Relaxed structures: Pnma PtSi(100) on F-43m ZnS(110)

6 cells of PtSi(100) on 6 of ZnS(110), with [010] along [001]; the film is strained by −0.7% and −4.0% in the plane and +2.6% along its normal. The learned potential PET-MAD placed the film on the substrate, for up to three pairs of terminations. DFT then relaxed up to 6 Å on each side of the interface, with the rest of the substrate held and the rest of the film rigid, and the same atoms of each slab alone.

The interface (60 Pt, 60 S, 60 Si and 60 Zn atoms), relaxed in r2SCAN+rVV10:
240
Lattice="0 10.7409 0 -11.3925 0 0 0 0 46.08" pbc="T T F"
S -7.597 4.121 6.848
S -3.799 4.121 6.848
S -0.002 4.121 6.848
S -7.597 9.491 6.848
S -3.799 9.491 6.848
S -0.002 9.491 6.848
Zn -9.497 3.067 7.413
Zn -5.699 3.067 7.413
Zn -1.902 3.067 7.413
Zn -9.497 8.438 7.413
Zn -5.699 8.438 7.413
Zn -1.902 8.438 7.413
Zn -11.391 5.366 8.788
Zn -7.593 5.366 8.788
Zn -3.796 5.366 8.788
Zn -11.391 10.737 8.788
Zn -7.593 10.737 8.788
Zn -3.796 10.737 8.788
S -9.493 1.343 8.89
S -5.695 1.343 8.89
S -1.898 1.343 8.89
S -9.493 6.714 8.89
S -5.695 6.714 8.89
S -1.898 6.714 8.89
S -11.391 4.047 10.747
S -7.594 4.047 10.747
S -3.796 4.047 10.747
S -11.391 9.418 10.747
S -7.594 9.418 10.747
S -3.796 9.418 10.747
Zn -9.493 2.696 10.796
Zn -5.695 2.696 10.796
Zn -1.898 2.696 10.796
Zn -9.493 8.066 10.796
Zn -5.695 8.066 10.796
Zn -1.898 8.066 10.796
Zn -7.595 0 12.667
Zn -3.797 0 12.667
Zn 0 0 12.667
S -9.494 1.343 12.667
S -5.696 1.343 12.667
S -1.899 1.343 12.667
Zn -7.595 5.37 12.667
Zn -3.797 5.37 12.667
Zn 0 5.37 12.667
S -9.494 6.713 12.667
S -5.696 6.713 12.667
S -1.899 6.713 12.667
Zn -9.494 2.685 14.566
Zn -5.696 2.685 14.566
Zn -1.899 2.685 14.566
S -7.595 4.028 14.566
S -3.797 4.028 14.566
S 0 4.028 14.566
Zn -9.494 8.056 14.566
Zn -5.696 8.056 14.566
Zn -1.899 8.056 14.566
S -7.595 9.398 14.566
S -3.797 9.398 14.566
S 0 9.398 14.566
Zn -7.595 0 16.464
Zn -3.797 0 16.464
Zn 0 0 16.464
S -9.494 1.343 16.464
S -5.696 1.343 16.464
S -1.899 1.343 16.464
Zn -7.595 5.37 16.464
Zn -3.797 5.37 16.464
Zn 0 5.37 16.464
S -9.494 6.713 16.464
S -5.696 6.713 16.464
S -1.899 6.713 16.464
Zn -9.494 2.685 18.363
Zn -5.696 2.685 18.363
Zn -1.899 2.685 18.363
S -7.595 4.028 18.363
S -3.797 4.028 18.363
S 0 4.028 18.363
Zn -9.494 8.056 18.363
Zn -5.696 8.056 18.363
Zn -1.899 8.056 18.363
S -7.595 9.398 18.363
S -3.797 9.398 18.363
S 0 9.398 18.363
Zn -7.609 0.009 20.235
S -9.532 1.304 20.225
S -5.677 1.27 20.202
Zn -7.596 5.439 20.178
Zn -3.802 5.406 20.248
S -1.875 1.33 20.259
Zn -0.015 5.398 20.288
S -9.508 6.747 20.283
S -5.689 6.748 20.283
S -1.909 6.757 20.308
Zn -3.764 10.708 20.285
Zn -0.015 10.637 20.366
S -7.56 3.884 21.917
Zn -9.592 2.774 22
Zn -1.849 2.835 22.012
Zn -5.68 2.539 22.107
S -3.867 3.968 22.078
Zn -9.572 8.197 22.138
S -7.574 9.364 22.088
Zn -5.65 8.059 22.228
Zn -1.852 8.139 22.228
S -3.793 9.438 22.248
S -11.386 4.15 22.267
S -0.019 9.502 22.391
Zn -7.363 5.485 23.403
S -9.464 1.496 23.901
S -1.951 6.41 23.919
S -9.33 6.522 23.854
S -2.002 1.614 23.974
Zn -7.618 10.659 23.952
Zn -3.871 0.105 24.124
S -5.822 1.392 24.089
Zn -4.009 5.038 24.086
S -5.666 6.685 24.141
Zn -11.279 5.178 24.592
Zn -0.049 0.671 25.132
Si -8.819 2.465 25.802
Si -2.65 2.584 25.873
Si -8.786 6.362 25.999
Si -2.604 6.373 26.004
Si -2.912 9.724 26.07
Si -8.274 9.816 26.07
Pt -6.476 2.629 26.283
Pt -3.933 4.454 26.592
Pt -9.895 4.381 26.656
Pt -4.149 0.991 26.768
Pt -6.435 6.273 26.756
Pt -9.768 8.242 26.938
Pt -4.033 7.905 27.036
Pt -9.687 0.703 27.149
Pt -0.517 6.224 27.12
Pt -0.732 9.857 27.109
Pt -0.625 2.461 27.159
Pt -6.16 9.767 27.226
Si -7.566 4.326 27.445
Si -7.359 0.981 27.817
Si -1.77 4.374 27.811
Si -2.089 0.803 27.943
Si -7.557 7.987 27.933
Si -1.815 7.962 27.991
Si -4.704 5.961 28.649
Si -4.74 2.385 28.651
Si -10.291 5.946 28.846
Si -10.328 2.355 28.873
Si -10.345 9.583 28.924
Si -4.576 9.529 28.983
Pt -8.928 4.107 29.497
Pt -3.381 4.135 29.596
Pt -6.829 5.89 29.846
Pt -9.017 0.572 29.923
Pt -3.33 0.617 29.934
Pt -6.812 2.257 29.899
Pt -3.318 7.624 29.896
Pt -9.029 7.684 29.865
Pt -1.136 2.371 29.992
Pt -1.118 5.838 29.97
Pt -6.833 9.41 30.018
Pt -1.152 9.461 29.979
Si -11.085 4.124 30.774
Si -5.549 4.128 30.782
Si -5.561 7.616 30.849
Si -5.58 0.529 30.87
Si -11.271 0.567 30.871
Si -11.26 7.679 30.86
Si -8.435 2.411 31.749
Si -2.739 2.411 31.749
Si -8.435 5.992 31.749
Si -2.739 5.992 31.749
Si -8.435 9.572 31.749
Si -2.739 9.572 31.749
Pt -9.727 0.63 32.708
Pt -4.031 0.63 32.708
Pt -9.727 4.21 32.708
Pt -4.031 4.21 32.708
Pt -9.727 7.791 32.708
Pt -4.031 7.791 32.708
Pt -6.199 2.419 32.79
Pt -0.503 2.419 32.79
Pt -6.199 5.999 32.79
Pt -0.503 5.999 32.79
Pt -6.199 9.579 32.79
Pt -0.503 9.579 32.79
Si -7.491 0.634 33.745
Si -1.795 0.634 33.745
Si -7.491 4.214 33.745
Si -1.795 4.214 33.745
Si -7.491 7.794 33.745
Si -1.795 7.794 33.745
Si -10.38 2.423 34.662
Si -4.684 2.423 34.662
Si -10.38 6.003 34.662
Si -4.684 6.003 34.662
Si -10.38 9.583 34.662
Si -4.684 9.583 34.662
Pt -9.087 0.634 35.553
Pt -3.391 0.634 35.553
Pt -6.915 2.427 35.648
Pt -1.218 2.427 35.648
Pt -9.087 4.215 35.553
Pt -3.391 4.215 35.553
Pt -6.915 6.007 35.648
Pt -1.218 6.007 35.648
Pt -9.087 7.795 35.553
Pt -3.391 7.795 35.553
Pt -6.915 9.588 35.648
Pt -1.218 9.588 35.648
Si -11.311 0.636 36.672
Si -5.615 0.636 36.672
Si -11.311 4.216 36.672
Si -5.615 4.216 36.672
Si -11.311 7.796 36.672
Si -5.615 7.796 36.672
Si -8.424 2.421 37.57
Si -2.728 2.421 37.57
Si -8.424 6.001 37.57
Si -2.728 6.001 37.57
Si -8.424 9.582 37.57
Si -2.728 9.582 37.57
Pt -9.658 0.631 38.435
Pt -3.961 0.631 38.435
Pt -9.658 4.211 38.435
Pt -3.961 4.211 38.435
Pt -9.658 7.791 38.435
Pt -3.961 7.791 38.435
Pt -6.212 2.419 38.545
Pt -0.516 2.419 38.545
Pt -6.212 6 38.545
Pt -0.516 6 38.545
Pt -6.212 9.58 38.545
Pt -0.516 9.58 38.545
Si -7.478 0.629 39.389
Si -1.782 0.629 39.389
Si -7.478 4.21 39.389
Si -1.782 4.21 39.389
Si -7.478 7.79 39.389
Si -1.782 7.79 39.389

The strained slab of Pnma PtSi(100) alone (60 Pt and 60 Si atoms), relaxed in r2SCAN+rVV10:
120
Lattice="0 10.7409 0 -11.3925 0 0 0 0 26.88" pbc="T T F"
Si -8.509 2.33 6.805
Si -2.821 2.325 6.811
Si -8.521 5.909 6.815
Si -2.818 5.905 6.804
Si -8.535 9.489 6.83
Si -2.839 9.495 6.833
Pt -9.818 0.544 7.633
Pt -4.127 0.542 7.647
Pt -9.818 4.102 7.6
Pt -4.124 4.109 7.591
Pt -9.823 7.684 7.638
Pt -4.12 7.677 7.631
Pt -6.383 2.354 7.899
Pt -0.692 2.352 7.899
Pt -6.386 5.923 7.899
Pt -0.687 5.915 7.899
Pt -6.383 9.498 7.897
Pt -0.686 9.513 7.897
Si -7.635 0.562 8.685
Si -1.942 0.565 8.692
Si -7.659 4.142 8.682
Si -1.971 4.142 8.679
Si -7.643 7.718 8.688
Si -1.939 7.718 8.684
Si -10.327 2.462 9.562
Si -4.636 2.468 9.563
Si -10.335 6.038 9.57
Si -4.634 6.044 9.57
Si -10.333 9.626 9.564
Si -4.637 9.62 9.565
Pt -9.033 0.698 10.64
Pt -3.342 0.701 10.637
Pt -9.039 4.279 10.638
Pt -3.343 4.281 10.638
Pt -9.039 7.868 10.635
Pt -3.337 7.867 10.638
Pt -6.855 2.509 10.748
Pt -1.162 2.506 10.748
Pt -6.861 6.094 10.748
Pt -1.161 6.093 10.748
Pt -6.853 9.67 10.751
Pt -1.158 9.675 10.751
Si -11.265 0.707 11.611
Si -5.57 0.705 11.611
Si -11.272 4.284 11.611
Si -5.576 4.287 11.612
Si -11.268 7.867 11.611
Si -5.57 7.864 11.611
Si -8.465 2.445 12.526
Si -2.769 2.445 12.526
Si -8.465 6.026 12.526
Si -2.769 6.026 12.526
Si -8.465 9.606 12.526
Si -2.769 9.606 12.526
Pt -9.757 0.664 13.485
Pt -4.06 0.664 13.485
Pt -9.757 4.245 13.485
Pt -4.06 4.245 13.485
Pt -9.757 7.825 13.485
Pt -4.06 7.825 13.485
Pt -6.229 2.453 13.567
Pt -0.533 2.453 13.567
Pt -6.229 6.033 13.567
Pt -0.533 6.033 13.567
Pt -6.229 9.614 13.567
Pt -0.533 9.614 13.567
Si -7.521 0.668 14.522
Si -1.825 0.668 14.522
Si -7.521 4.248 14.522
Si -1.825 4.248 14.522
Si -7.521 7.828 14.522
Si -1.825 7.828 14.522
Si -10.41 2.457 15.439
Si -4.713 2.457 15.439
Si -10.41 6.037 15.439
Si -4.713 6.037 15.439
Si -10.41 9.617 15.439
Si -4.713 9.617 15.439
Pt -9.117 0.668 16.33
Pt -3.421 0.668 16.33
Pt -9.117 4.249 16.33
Pt -3.421 4.249 16.33
Pt -9.117 7.829 16.33
Pt -3.421 7.829 16.33
Pt -6.944 2.461 16.425
Pt -1.248 2.461 16.425
Pt -6.944 6.042 16.425
Pt -1.248 6.042 16.425
Pt -6.944 9.622 16.425
Pt -1.248 9.622 16.425
Si -11.341 0.67 17.449
Si -5.645 0.67 17.449
Si -11.341 4.25 17.449
Si -5.645 4.25 17.449
Si -11.341 7.83 17.449
Si -5.645 7.83 17.449
Si -8.454 2.455 18.347
Si -2.758 2.455 18.347
Si -8.454 6.036 18.347
Si -2.758 6.036 18.347
Si -8.454 9.616 18.347
Si -2.758 9.616 18.347
Pt -9.687 0.665 19.212
Pt -3.991 0.665 19.212
Pt -9.687 4.245 19.212
Pt -3.991 4.245 19.212
Pt -9.687 7.825 19.212
Pt -3.991 7.825 19.212
Pt -6.242 2.454 19.323
Pt -0.545 2.454 19.323
Pt -6.242 6.034 19.323
Pt -0.545 6.034 19.323
Pt -6.242 9.614 19.323
Pt -0.545 9.614 19.323
Si -7.508 0.663 20.166
Si -1.812 0.663 20.166
Si -7.508 4.244 20.166
Si -1.812 4.244 20.166
Si -7.508 7.824 20.166
Si -1.812 7.824 20.166
